Relaxed structures: Fm-3m Al(100) on P4/mmm TiAlN2(001) [rock salt (100)]

10 cells of Al(100) on 9 of TiAlN2(001), with [021] along [100]; the film is strained by −1.4% and −1.4% in the plane and +1.7% along its normal. The learned potential PET-MAD placed the film on the substrate, for up to three pairs of terminations. DFT then relaxed up to 6 Å on each side of the interface, with the rest of the substrate held and the rest of the film rigid, and the same atoms of each slab alone.

The interface (Al87N54Ti27), relaxed in r2SCAN+rVV10:
168
Lattice="8.7701 0 0 0 8.7701 0 0 0 38.4" pbc="T T F"
Al 0 0.003 7.647
Al 2.923 0.003 7.647
Al 5.846 0.003 7.647
N 1.457 1.462 7.56
N 4.38 1.462 7.56
N 7.304 1.462 7.56
Al 0 2.926 7.647
Al 2.923 2.926 7.647
Al 5.846 2.926 7.647
N 1.457 4.386 7.56
N 4.38 4.386 7.56
N 7.304 4.386 7.56
Al 0 5.849 7.647
Al 2.923 5.849 7.647
Al 5.846 5.849 7.647
N 1.457 7.309 7.56
N 4.38 7.309 7.56
N 7.304 7.309 7.56
N -0.001 0 9.725
N 2.923 0 9.725
N 5.846 0 9.725
Ti 1.461 1.462 9.719
Ti 4.385 1.462 9.719
Ti 7.308 1.462 9.719
N -0.001 2.923 9.725
N 2.923 2.923 9.725
N 5.846 2.923 9.725
Ti 1.461 4.385 9.719
Ti 4.385 4.385 9.719
Ti 7.308 4.385 9.719
N -0.001 5.846 9.725
N 2.923 5.846 9.725
N 5.846 5.846 9.725
Ti 1.461 7.308 9.719
Ti 4.385 7.308 9.719
Ti 7.308 7.308 9.719
Al 0 0 11.803
Al 2.923 0 11.803
Al 5.847 0 11.803
N 1.462 1.462 11.803
N 4.385 1.462 11.803
N 7.308 1.462 11.803
Al 0 2.923 11.803
Al 2.923 2.923 11.803
Al 5.847 2.923 11.803
N 1.462 4.385 11.803
N 4.385 4.385 11.803
N 7.308 4.385 11.803
Al 0 5.847 11.803
Al 2.923 5.847 11.803
Al 5.847 5.847 11.803
N 1.462 7.308 11.803
N 4.385 7.308 11.803
N 7.308 7.308 11.803
N 2.922 -0.001 13.87
Ti 1.461 1.45 13.908
Ti 4.382 1.46 13.907
Ti 7.311 1.458 13.907
N 0.005 2.923 13.877
N 2.919 2.923 13.877
N 5.847 2.923 13.878
Ti 1.463 4.396 13.908
Ti 4.383 4.388 13.907
Ti 7.312 4.387 13.907
N 0.002 5.847 13.87
N 2.923 5.848 13.87
N 5.847 5.851 13.878
Ti 1.462 7.308 13.91
Ti 4.374 7.309 13.908
Ti 7.32 7.308 13.908
N 0.001 8.768 13.87
N 5.846 8.765 13.877
N 1.458 1.446 15.982
N 4.377 1.457 15.965
N 7.313 1.453 15.965
Al 0.004 2.919 16.028
Al 2.92 2.927 16.028
Al 5.847 2.923 16.02
N 1.466 4.4 15.982
N 4.381 4.393 15.965
N 7.317 4.389 15.965
Al 5.851 5.85 16.028
N 1.462 7.308 16.007
N 4.37 7.312 15.982
N 7.324 7.304 15.982
Al 5.843 8.766 16.028
Al 2.917 0.003 16.075
Al 0.007 5.843 16.075
Al 2.927 5.853 16.075
Al 8.767 8.763 16.076
N 5.846 0.012 17.947
N 2.937 2.925 17.947
N 5.847 2.923 17.948
N 8.758 2.921 17.947
N 5.849 5.833 17.947
N 2.929 0.023 18.035
N 8.748 0.004 18.036
N 2.947 5.842 18.035
N 8.766 5.823 18.035
Ti 4.375 1.506 18.216
Ti 7.264 1.45 18.216
Ti 7.32 4.34 18.216
Ti 4.431 4.395 18.215
Ti 1.434 1.51 18.276
Ti 1.491 4.336 18.274
Ti 1.462 7.308 18.286
Ti 4.434 7.336 18.275
Ti 7.261 7.28 18.275
Al 2.757 0.05 20.229
Al 0.169 5.797 20.227
Al 2.974 6.013 20.227
Al 8.72 8.601 20.229
Al 5.086 1.171 20.844
Al 7.603 2.16 20.844
Al 1.466 2.924 20.766
Al 4.099 3.688 20.846
Al 6.614 4.676 20.846
Al 5.85 7.308 20.766
Al 1.466 7.308 22.524
Al 6.785 0.255 22.707
Al 0.605 1.123 22.688
Al 3.183 1.989 22.707
Al 8.519 3.857 22.707
Al 2.327 4.723 22.688
Al 4.917 5.592 22.708
Al 7.651 6.447 22.688
Al 4.051 8.17 22.688
Al 5.851 2.923 22.807
Al 2.343 0.263 24.727
Al 4.987 1.141 24.734
Al 7.633 2.06 24.734
Al 1.466 2.923 24.738
Al 4.069 3.787 24.734
Al 6.715 4.706 24.734
Al 0.589 5.584 24.728
Al 3.191 6.431 24.728
Al 5.851 7.309 24.738
Al 8.511 8.186 24.727
Al 6.728 0.292 26.712
Al 0.589 1.169 26.712
Al 3.22 2.046 26.712
Al 5.851 2.924 26.712
Al 8.482 3.8 26.712
Al 2.343 4.678 26.712
Al 4.974 5.554 26.712
Al 7.605 6.431 26.712
Al 1.466 7.309 26.712
Al 4.097 8.185 26.712
Al 2.34 0.292 28.75
Al 4.971 1.169 28.75
Al 7.602 2.046 28.75
Al 1.463 2.923 28.75
Al 4.094 3.8 28.75
Al 6.725 4.677 28.75
Al 0.586 5.554 28.75
Al 3.217 6.431 28.75
Al 5.848 7.308 28.75
Al 8.479 8.185 28.75
Al 6.726 0.291 30.8
Al 0.586 1.168 30.8
Al 3.217 2.045 30.8
Al 5.848 2.922 30.8
Al 8.48 3.799 30.8
Al 2.34 4.676 30.8
Al 4.971 5.553 30.8
Al 7.603 6.43 30.8
Al 1.464 7.307 30.8
Al 4.095 8.184 30.8

The strained slab of Fm-3m Al(100) alone (Al60), relaxed in r2SCAN+rVV10:
60
Lattice="8.7701 0 0 0 8.7701 0 0 0 24" pbc="T T F"
Al 2.348 0.291 7.026
Al 4.979 1.168 7.026
Al 7.61 2.045 7.026
Al 1.471 2.922 7.026
Al 4.102 3.799 7.026
Al 6.733 4.676 7.026
Al 0.594 5.553 7.026
Al 3.225 6.43 7.026
Al 5.856 7.307 7.026
Al 8.487 8.184 7.026
Al 6.734 0.291 9.017
Al 0.594 1.168 9.017
Al 3.225 2.045 9.017
Al 5.856 2.922 9.017
Al 8.487 3.799 9.017
Al 2.348 4.676 9.017
Al 4.979 5.553 9.017
Al 7.611 6.43 9.017
Al 1.471 7.307 9.017
Al 4.103 8.184 9.017
Al 2.349 0.291 11.049
Al 4.98 1.168 11.049
Al 7.611 2.045 11.049
Al 1.472 2.922 11.049
Al 4.103 3.799 11.049
Al 6.734 4.676 11.049
Al 0.595 5.553 11.049
Al 3.226 6.43 11.049
Al 5.857 7.307 11.049
Al 8.488 8.184 11.049
Al 6.734 0.291 13.018
Al 0.595 1.168 13.018
Al 3.226 2.045 13.018
Al 5.857 2.922 13.018
Al 8.488 3.799 13.018
Al 2.349 4.676 13.018
Al 4.98 5.553 13.018
Al 7.611 6.43 13.018
Al 1.472 7.307 13.018
Al 4.103 8.184 13.018
Al 2.346 0.29 15.056
Al 4.977 1.167 15.056
Al 7.608 2.044 15.056
Al 1.469 2.921 15.056
Al 4.1 3.798 15.056
Al 6.731 4.675 15.056
Al 0.592 5.552 15.056
Al 3.223 6.429 15.056
Al 5.854 7.306 15.056
Al 8.485 8.183 15.056
Al 6.732 0.289 17.106
Al 0.593 1.167 17.106
Al 3.224 2.044 17.106
Al 5.854 2.921 17.106
Al 8.486 3.798 17.106
Al 2.346 4.675 17.106
Al 4.977 5.552 17.106
Al 7.609 6.429 17.106
Al 1.47 7.306 17.106
Al 4.101 8.183 17.106

The interface (Al87N54Ti27), relaxed in r2SCAN+rVV10:
168
Lattice="8.7701 0 0 0 8.7701 0 0 0 38.4" pbc="T T F"
N 2.918 -0.001 7.591
N 5.842 -0.001 7.591
N 8.765 -0.001 7.591
Ti 1.457 1.46 7.64
Ti 4.38 1.46 7.64
Ti 7.303 1.46 7.64
N 2.918 2.923 7.591
N 5.842 2.923 7.591
N 8.765 2.923 7.591
Ti 1.457 4.384 7.64
Ti 4.38 4.384 7.64
Ti 7.303 4.384 7.64
N 2.918 5.846 7.591
N 5.842 5.846 7.591
N 8.765 5.846 7.591
Ti 1.457 7.307 7.64
Ti 4.38 7.307 7.64
Ti 7.303 7.307 7.64
Al 0 0 9.648
Al 2.924 0 9.648
Al 5.847 0 9.648
N 1.46 1.462 9.648
N 4.384 1.462 9.648
N 7.307 1.462 9.648
Al 0 2.924 9.648
Al 2.924 2.924 9.648
Al 5.847 2.924 9.648
N 1.46 4.385 9.648
N 4.384 4.385 9.648
N 7.307 4.385 9.648
Al 0 5.847 9.648
Al 2.924 5.847 9.648
Al 5.847 5.847 9.648
N 1.46 7.309 9.648
N 4.384 7.309 9.648
N 7.307 7.309 9.648
N 0 0 11.727
N 2.923 0 11.727
N 5.847 0 11.727
Ti 1.462 1.462 11.727
Ti 4.385 1.462 11.727
Ti 7.308 1.462 11.727
N 0 2.923 11.727
N 2.923 2.923 11.727
N 5.847 2.923 11.727
Ti 1.462 4.385 11.727
Ti 4.385 4.385 11.727
Ti 7.308 4.385 11.727
N 0 5.847 11.727
N 2.923 5.847 11.727
N 5.847 5.847 11.727
Ti 1.462 7.308 11.727
Ti 4.385 7.308 11.727
Ti 7.308 7.308 11.727
Al 5.844 0 13.835
N 1.467 1.461 13.805
N 4.38 1.463 13.805
N 7.309 1.462 13.797
Al 0.003 2.923 13.835
Al 2.925 2.927 13.844
Al 5.847 2.926 13.835
N 1.47 4.39 13.829
N 4.38 4.393 13.829
N 7.31 4.39 13.805
Al 0.004 5.845 13.844
Al 5.843 5.849 13.844
N 1.467 7.3 13.829
N 4.377 7.303 13.829
N 7.307 7.304 13.805
Al 0 8.767 13.835
Al 2.921 8.766 13.843
Al 2.924 5.847 13.858
N 5.845 0.002 15.868
Ti 7.309 1.462 15.948
N 0.002 2.921 15.867
N 2.928 2.926 15.909
N 5.849 2.925 15.867
N 0.003 5.842 15.908
N 5.845 5.852 15.908
N 2.919 8.768 15.908
N 8.767 8.768 15.868
Ti 1.459 1.459 15.96
Ti 4.388 1.463 15.96
Ti 1.459 4.371 15.99
Ti 4.401 4.382 15.991
Ti 7.311 4.382 15.96
N 2.924 5.846 15.962
Ti 1.448 7.311 15.991
Ti 4.387 7.323 15.991
Ti 7.307 7.311 15.96
N 1.442 1.453 17.96
N 4.405 1.471 17.96
N 7.309 1.462 17.954
N 7.318 4.365 17.96
N 7.3 7.328 17.96
Al 2.889 0.073 18.149
Al 2.958 2.851 18.144
N 1.484 4.358 18.086
N 4.413 4.407 18.086
Al 2.924 5.847 18.061
Al 8.698 5.812 18.147
Al 5.92 5.881 18.146
N 1.435 7.287 18.086
N 4.364 7.336 18.086
Al 8.712 0.011 18.198
Al 5.859 0.058 18.197
Al 5.906 2.911 18.199
Al 8.759 2.865 18.199
Al 1.751 4.234 20.206
Al 4.535 4.67 20.205
Al 1.312 7.019 20.207
Al 4.1 7.457 20.207
Al 2.927 1.462 20.702
Al 7.31 5.846 20.702
Al 0.261 0.603 20.847
Al 5.591 2.319 20.848
Al 8.169 3.182 20.848
Al 6.453 8.511 20.847
Al 2.927 5.846 22.388
Al 3.792 3.293 22.616
Al 0.374 4.982 22.616
Al 5.48 6.712 22.617
Al 2.062 8.399 22.616
Al 4.617 0.572 22.668
Al 7.312 1.461 22.742
Al 1.237 2.351 22.668
Al 6.421 4.157 22.667
Al 8.201 7.536 22.668
Al 0.328 0.599 24.668
Al 2.927 1.462 24.678
Al 5.527 2.323 24.669
Al 8.174 3.247 24.668
Al 2.042 4.125 24.659
Al 4.648 4.962 24.659
Al 7.312 5.846 24.678
Al 1.206 6.731 24.659
Al 3.812 7.568 24.659
Al 6.45 8.446 24.669
Al 4.681 0.585 26.648
Al 7.312 1.462 26.648
Al 1.173 2.338 26.648
Al 3.804 3.216 26.648
Al 6.435 4.093 26.648
Al 0.296 4.97 26.648
Al 2.927 5.846 26.648
Al 5.558 6.724 26.648
Al 8.189 7.601 26.648
Al 2.05 8.478 26.648
Al 0.293 0.584 28.686
Al 2.924 1.461 28.686
Al 5.555 2.338 28.686
Al 8.186 3.215 28.686
Al 2.047 4.092 28.686
Al 4.678 4.969 28.686
Al 7.309 5.846 28.686
Al 1.17 6.723 28.686
Al 3.801 7.6 28.686
Al 6.432 8.477 28.686
Al 4.679 0.583 30.736
Al 7.31 1.46 30.736
Al 1.171 2.337 30.736
Al 3.802 3.214 30.736
Al 6.433 4.091 30.736
Al 0.294 4.968 30.736
Al 2.925 5.845 30.736
Al 5.556 6.722 30.736
Al 8.187 7.599 30.736
Al 2.048 8.476 30.736
